Relaxed structures from a DFT study of these cases:
- Cu in place of one Pt atom 1.0 Å below the Si-terminated PtSi(011) surface; axes b < a < c
- Cu in place of one Pt atom 4.0 Å below the Si-terminated PtSi(011) surface; axes b < a < c

They can include metastable forms, forms that only their symmetry keeps from distorting, and reference structures, such as a clean host or a free molecule. Many lattices were held, and may come from another functional. Learned potentials proposed many of the starting structures, and made any amorphous part.

A slab (1 Cu, 31 Pt and 32 Si atoms), relaxed in rev-vdW-DF2 with the first 20 atoms held:
64
Lattice="8.9815 0 0 -1.863 8.7861 0 0 0 24.9" pbc="T T F"
Si 0.197 2.176 5.5
Si 5.962 3.749 5.5
Si 3.756 6.569 5.5
Si 0.54 8.143 5.5
Pt 2.426 1.629 6.359
Pt 6.959 1.682 6.359
Pt 5.985 6.022 6.359
Pt 1.537 6.075 6.359
Pt -0.69 4.241 6.709
Pt 3.758 4.189 6.709
Pt -1.664 8.582 6.709
Pt 2.869 8.634 6.709
Si 4.755 2.121 7.567
Si 1.539 3.695 7.567
Si -0.667 6.514 7.567
Si 5.098 8.088 7.567
Si 1.659 0.991 8.597
Si 7.425 2.565 8.597
Si 5.218 5.384 8.597
Si 2.002 6.958 8.597
Pt 3.859 0.471 9.508
Pt 8.395 0.519 9.521
Pt 2.977 4.909 9.52
Pt 7.421 4.866 9.504
Pt 5.201 3.041 9.814
Pt 0.721 3.077 9.789
Pt -0.228 7.437 9.801
Pt 4.283 7.478 9.795
Si 2.97 2.558 10.626
Si 0.745 5.348 10.632
Si 6.529 6.957 10.63
Si 6.173 0.958 10.673
Si -0.141 1.429 11.735
Si 6.605 4.232 11.722
Si 3.411 5.825 11.737
Si 1.197 8.638 11.73
Pt -0.153 3.717 12.58
Pt 4.4 3.755 12.641
Pt 3.41 8.117 12.608
Pt -1.021 8.163 12.629
Pt 2.157 1.927 12.808
Pt 1.2 6.281 12.817
Pt 5.699 6.314 12.796
Pt 6.66 1.872 12.902
Si 4.406 1.455 13.727
Si 2.102 4.176 13.719
Si -1.034 5.845 13.707
Si 5.706 8.547 13.792
Si 7.928 3.186 14.894
Si 4.734 4.733 14.935
Si 2.508 7.574 14.917
Si 1.098 0.354 14.969
Pt 5.714 2.58 15.633
Pt 1.19 2.687 15.581
Pt 0.245 6.999 15.573
Pt 4.795 7.134 15.599
Pt 3.389 0.901 15.789
Pt 2.487 5.238 15.796
Pt 6.96 5.281 15.798
Cu 7.869 0.92 15.885
Si 6.979 7.597 16.732
Si 5.617 0.346 16.754
Si 3.452 3.159 16.798
Si 0.229 4.747 16.751

A slab (1 Cu, 31 Pt and 32 Si atoms), relaxed in rev-vdW-DF2 with the first 20 atoms held:
64
Lattice="8.9815 0 0 -1.863 8.7861 0 0 0 24.9" pbc="T T F"
Si 0.197 2.176 5.5
Si 5.962 3.749 5.5
Si 3.756 6.569 5.5
Si 0.54 8.143 5.5
Pt 2.426 1.629 6.359
Pt 6.959 1.682 6.359
Pt 5.985 6.022 6.359
Pt 1.537 6.075 6.359
Pt -0.69 4.241 6.709
Pt 3.758 4.189 6.709
Pt -1.664 8.582 6.709
Pt 2.869 8.634 6.709
Si 4.755 2.121 7.567
Si 1.539 3.695 7.567
Si -0.667 6.514 7.567
Si 5.098 8.088 7.567
Si 1.659 0.991 8.597
Si 7.425 2.565 8.597
Si 5.218 5.384 8.597
Si 2.002 6.958 8.597
Pt 3.875 0.449 9.516
Pt 8.375 0.513 9.479
Pt 2.965 4.915 9.491
Pt 7.424 4.852 9.504
Pt 0.722 3.064 9.801
Pt 5.186 3.058 9.8
Pt -0.243 7.435 9.786
Pt 4.312 7.443 9.862
Si 6.158 0.956 10.621
Si 2.97 2.552 10.628
Si 0.742 5.345 10.614
Si 6.55 6.929 10.701
Si -0.17 1.454 11.7
Si 3.38 5.84 11.712
Si 1.199 8.633 11.736
Si 6.591 4.336 11.76
Pt -0.149 3.713 12.595
Pt 4.377 3.841 12.626
Pt -1.107 8.159 12.579
Pt 3.446 8.072 12.669
Pt 2.164 1.911 12.816
Pt 6.594 1.919 12.79
Pt 1.173 6.305 12.794
Cu 5.62 6.295 12.88
Si 4.4 1.474 13.721
Si 2.082 4.187 13.717
Si -1.065 5.885 13.662
Si 5.671 8.585 13.689
Si 1.182 0.348 14.889
Si 7.953 3.154 14.891
Si 4.719 4.726 14.921
Si 2.518 7.546 14.932
Pt 4.822 7.075 15.529
Pt 5.68 2.614 15.608
Pt 1.245 2.679 15.609
Pt 0.248 7.003 15.591
Pt 6.989 5.264 15.746
Pt 3.436 0.868 15.803
Pt 7.91 0.85 15.79
Pt 2.471 5.237 15.813
Si 5.687 0.341 16.76
Si 3.462 3.155 16.78
Si 0.228 4.73 16.756
Si 7.024 7.55 16.755
